Relaxed point defects in YO2 (C2/m)

Each is one defect in a periodic cell, named by the atoms that it adds and removes. Nearby atoms may have rearranged, and its site needn't be the most stable one. Unless it was free, the lattice is the bulk crystal's, which may come from another functional.

One O vacancy (O43Y22, charge -4), relaxed in r2SCAN:
65
Lattice="7.3857 0 -6.1978 0.6874 7.502 -6.1499 9.36 1.8755 6.078" pbc="T T T"
Y 9.362 7.493 -10.897
O 9.081 5.744 -9.681
O 6.756 5.604 -8.833
Y 9.529 5.523 -7.656
Y 6.353 7.494 -7.719
Y 12.922 7.48 -7.731
Y 6.253 3.877 -7.619
O 8.421 3.707 -7.098
O 11.736 5.65 -7.144
O 8.611 7.497 -7.109
O 5.061 5.687 -6.981
O 9.736 1.939 -5.522
O 3.043 5.602 -5.508
O 12.954 7.485 -5.361
O 6.334 0.016 -5.27
O 6.317 3.763 -5.262
O 9.626 5.556 -5.254
O 6.445 7.488 -5.347
Y 11.808 5.591 -4.864
Y 5.121 5.739 -4.754
Y 8.541 7.469 -4.804
Y 5.181 1.905 -4.674
Y 8.502 3.604 -4.716
Y 15.214 7.525 -4.732
O 4.257 3.84 -3.565
O 14.308 5.556 -3.581
O 10.979 7.494 -3.579
O 8.361 1.73 -3.525
O 11.026 3.743 -3.493
O 4.262 7.501 -3.534
O 7.682 5.609 -3.435
O 13.084 1.897 -2.772
O 13.039 5.606 -2.81
O 9.727 7.517 -2.761
O 6.059 1.917 -2.664
O 9.783 3.891 -2.687
O 6.376 5.596 -2.707
O 3.135 3.609 -2.62
Y 2.247 1.83 -1.451
Y 8.852 1.961 -1.526
Y 5.489 3.605 -1.5
Y 12.269 3.768 -1.461
Y 12.311 7.508 -1.546
Y 8.928 5.676 -1.424
O 11.077 1.86 -0.996
O 14.449 3.771 -0.998
O 11.115 5.649 -0.965
O 7.757 7.537 -0.958
O 11.112 9.368 -1.016
O 7.743 3.797 -0.915
O 4.368 1.729 -0.804
O 5.571 3.711 0.844
O 12.285 3.768 0.812
O 8.928 1.907 0.877
O 8.977 5.667 0.859
Y 11.125 1.893 1.294
Y 4.412 1.75 1.408
Y 7.768 3.762 1.363
Y 11.223 5.787 1.403
O 13.593 1.889 2.513
O 10.314 3.782 2.596
O 6.997 1.884 2.691
O 12.331 1.861 3.291
O 9.027 3.774 3.364
Y 8.244 1.915 4.729

One interstitial O atom (O45Y22, charge -5, atomic moments summing to 0.9 μB), loosely relaxed in r2SCAN:
67
Lattice="7.3857 0 -6.1978 0.6874 7.502 -6.1499 9.36 1.8755 6.078" pbc="T T T"
O 7.038 7.454 -11.44
Y 9.247 7.497 -10.941
O 8.475 5.643 -9.687
O 5.068 7.437 -9.538
O 7.186 5.778 -8.968
O 10.43 7.543 -8.888
Y 12.917 7.466 -7.68
Y 6.307 3.859 -7.635
Y 9.489 5.629 -7.514
Y 6.38 7.395 -7.481
O 8.54 3.589 -7.225
O 4.988 5.647 -7.139
O 8.584 7.677 -7.131
O 11.716 5.637 -7.045
O 1.764 7.464 -7.025
O 7.401 5.633 -6.228
O 13.014 7.528 -5.359
O 9.618 1.903 -5.349
O 9.83 5.624 -5.261
O 6.187 3.58 -5.247
O 3.016 5.607 -5.242
O 6.235 7.672 -5.206
Y 8.377 3.904 -4.899
Y 5.355 5.615 -4.797
Y 8.439 7.386 -4.835
Y 15.21 7.393 -4.808
Y 5.133 1.774 -4.748
Y 11.929 5.641 -4.688
O 7.878 5.639 -3.556
O 14.893 5.644 -3.603
O 11.007 7.634 -3.553
O 7.678 1.897 -3.508
O 4.314 3.666 -3.506
O 11.017 3.664 -3.513
O 4.286 7.578 -3.527
O 13.067 9.334 -2.865
O 13.088 1.894 -2.808
O 9.709 3.75 -2.837
O 9.747 7.546 -2.777
O 6.393 1.843 -2.733
O 3.067 3.712 -2.676
O 12.663 5.622 -2.667
O 6.044 5.634 -2.624
Y 8.943 1.978 -1.483
Y 5.532 3.803 -1.466
Y 12.317 3.844 -1.538
Y 8.909 5.633 -1.545
Y 12.236 7.396 -1.527
Y 2.272 1.789 -1.446
O 11.116 1.905 -0.994
O 14.5 3.726 -0.999
O 7.731 3.796 -0.959
O 7.743 7.507 -0.969
O 4.436 1.844 -0.929
O 11.043 5.587 -0.816
O 9.054 5.641 0.669
O 8.964 1.926 0.823
O 12.328 3.717 0.815
O 5.638 3.77 0.857
Y 11.119 1.882 1.278
Y 4.405 1.946 1.368
Y 7.839 3.858 1.419
Y 11.184 5.629 1.351
O 10.369 3.717 2.607
O 7.016 1.88 2.674
O 9.122 3.625 3.417
Y 8.246 1.858 4.696

Y in place of one O atom (O43Y23, charge -3), loosely relaxed in r2SCAN:
66
Lattice="7.3857 0 -6.1978 0.6874 7.502 -6.1499 9.36 1.8755 6.078" pbc="T T T"
Y 9.161 7.694 -11.087
O 5.022 7.504 -9.69
O 11.558 8.074 -9.443
O 9.221 6.946 -9.106
O 6.918 5.497 -8.778
Y 6.181 3.66 -7.707
Y 6.124 7.366 -7.617
Y 13.055 7.677 -7.643
Y 8.845 5.563 -7.468
O 11.004 6.704 -7.098
O 8.289 3.518 -6.984
O 5.051 5.467 -6.86
O 8.161 7.583 -6.844
O 9.767 1.879 -5.5
O 6.509 3.463 -5.433
O 9.638 5.504 -5.36
O 16.365 9.342 -5.432
O 13.103 7.49 -5.34
O 2.793 5.692 -5.201
O 6.223 7.438 -5.194
Y 11.779 5.701 -5.027
Y 5.107 1.896 -4.804
Y 15.254 7.455 -4.774
Y 8.67 3.659 -4.727
Y 5.85 5.303 -4.685
Y 8.467 7.435 -4.699
O 4.681 3.752 -3.661
O 11.089 3.779 -3.663
O 7.78 5.461 -3.655
O 14.356 5.505 -3.661
O 7.813 1.928 -3.45
O 11.079 7.437 -3.518
Y 3.691 5.877 -3.05
O 6.478 1.662 -2.879
O 13.147 1.952 -2.852
O 13.078 5.635 -2.902
O 9.795 7.477 -2.761
O 13.143 9.327 -2.777
O 9.923 3.646 -2.718
O 2.415 4.129 -2.67
O 5.692 5.636 -2.151
Y 5.825 3.51 -1.668
Y 9.181 1.288 -1.611
Y 2.277 2.029 -1.561
Y 12.207 3.782 -1.564
Y 8.904 5.551 -1.597
Y 12.29 7.492 -1.429
O 4.461 1.845 -1.053
O 7.937 3.605 -1.033
O 14.383 3.68 -1.043
O 11.129 5.651 -1.001
O 7.878 7.487 -1.004
O 11.222 1.968 -0.858
O 5.585 3.845 0.604
O 12.278 3.782 0.825
O 8.97 5.592 0.783
O 9.013 1.76 0.855
Y 7.82 3.671 1.19
Y 11.151 1.839 1.339
Y 11.145 5.569 1.331
Y 4.475 1.821 1.363
O 7.032 1.911 2.581
O 10.328 3.687 2.555
O 9.017 3.706 3.249
Y 8.274 1.874 4.631
O 10.465 1.926 5.029

Y in place of one O atom (O43Y23, charge -2, atomic moments summing to 0.9 μB), loosely relaxed in r2SCAN:
66
Lattice="7.3857 0 -6.1978 0.6874 7.502 -6.1499 9.36 1.8755 6.078" pbc="T T T"
Y 9.13 7.71 -11.077
O 5.022 7.502 -9.693
O 11.535 8.076 -9.46
O 9.199 6.938 -9.098
O 6.932 5.496 -8.786
Y 6.115 3.688 -7.771
Y 6.132 7.367 -7.633
Y 13.055 7.66 -7.65
Y 8.878 5.603 -7.444
O 11.008 6.696 -7.114
O 8.233 3.534 -7.036
O 5.054 5.478 -6.843
O 8.164 7.584 -6.832
O 9.75 1.894 -5.504
O 6.597 3.457 -5.43
O 9.647 5.512 -5.36
O 13.102 7.486 -5.351
O 16.348 9.347 -5.441
O 2.729 5.694 -5.185
O 6.237 7.447 -5.184
Y 11.793 5.707 -5.014
Y 5.099 1.863 -4.839
Y 15.257 7.452 -4.789
Y 5.903 5.34 -4.687
Y 8.483 7.459 -4.676
Y 8.738 3.678 -4.649
O 4.596 3.77 -3.799
O 11.07 3.775 -3.654
O 14.34 5.508 -3.702
O 7.805 5.48 -3.643
O 11.083 7.438 -3.509
O 7.811 1.934 -3.432
Y 3.676 5.917 -3.086
O 6.46 1.699 -2.891
O 13.141 1.945 -2.855
O 13.095 5.631 -2.885
O 13.148 9.317 -2.775
O 9.931 3.645 -2.672
O 9.807 7.477 -2.74
O 2.531 4.029 -2.532
O 5.669 5.628 -2.241
Y 5.788 3.528 -1.665
Y 9.179 1.302 -1.597
Y 12.206 3.766 -1.558
Y 8.916 5.559 -1.571
Y 2.29 1.948 -1.536
Y 12.278 7.487 -1.411
O 4.463 1.827 -1.052
O 7.896 3.623 -1.043
O 14.385 3.687 -1.04
O 11.144 5.637 -0.974
O 7.877 7.484 -1.002
O 11.227 1.944 -0.866
O 5.564 3.844 0.593
O 9.016 1.771 0.844
O 12.276 3.751 0.817
O 8.991 5.585 0.79
Y 7.814 3.674 1.179
Y 11.153 1.831 1.34
Y 11.168 5.541 1.337
Y 4.476 1.822 1.359
O 7.027 1.921 2.581
O 10.339 3.691 2.575
O 9.014 3.707 3.238
Y 8.272 1.877 4.62
O 10.461 1.917 5.047

Y in place of one O atom (O43Y23, charge -4, atomic moments summing to 0.7 μB), loosely relaxed in r2SCAN:
66
Lattice="7.3857 0 -6.1978 0.6874 7.502 -6.1499 9.36 1.8755 6.078" pbc="T T T"
Y 9.159 7.608 -11.072
O 9.448 7.019 -9.1
O 6.999 5.538 -8.905
Y 6.196 3.739 -7.71
Y 6.158 7.39 -7.689
Y 13.112 7.658 -7.613
Y 8.785 5.613 -7.478
O 4.948 5.555 -7.065
O 10.933 6.981 -6.999
O 8.214 7.687 -6.951
O 8.267 3.49 -6.95
O 6.316 3.589 -5.49
O 6.308 7.581 -5.458
O 9.647 5.457 -5.375
O 9.717 1.846 -5.343
O 13.113 7.542 -5.306
O 2.846 5.62 -5.22
Y 11.87 5.652 -5.212
Y 5.661 5.578 -4.915
Y 5.105 1.972 -4.79
Y 8.458 3.731 -4.752
Y 8.475 7.386 -4.779
Y 15.246 7.475 -4.807
O 14.367 5.534 -3.686
O 4.285 0.035 -3.567
O 11.116 3.752 -3.647
O 11.068 7.42 -3.6
O 7.722 1.912 -3.495
O 4.884 3.907 -3.459
O 7.566 5.579 -3.549
O 4.803 7.412 -3.453
O 13.056 5.638 -2.988
O 6.405 1.595 -2.914
O 13.189 1.957 -2.819
O 9.862 3.65 -2.823
O 9.797 7.466 -2.81
O 2.363 4.026 -2.676
Y 3.787 5.691 -2.727
Y 12.253 3.825 -1.615
Y 8.892 5.541 -1.605
Y 9.129 1.394 -1.537
Y 2.219 2.005 -1.534
Y 5.89 3.398 -1.543
Y 12.209 7.491 -1.525
O 5.473 5.461 -1.163
O 14.404 3.729 -1.066
O 4.374 1.85 -1.045
O 11.27 1.991 -0.964
O 8.013 3.547 -1.022
O 11.096 5.635 -1.041
O 7.913 7.495 -0.99
O 15.653 1.889 0.716
O 9.025 1.765 0.848
O 5.686 3.598 0.772
O 12.292 3.836 0.818
O 8.959 5.596 0.763
Y 7.854 3.649 1.237
Y 11.165 1.834 1.292
Y 11.112 5.596 1.32
Y 4.477 1.777 1.37
O 10.302 3.667 2.53
O 7.062 1.829 2.602
O 12.389 1.866 3.318
O 9.019 3.725 3.279
Y 8.255 1.896 4.628
O 10.438 1.91 5.037
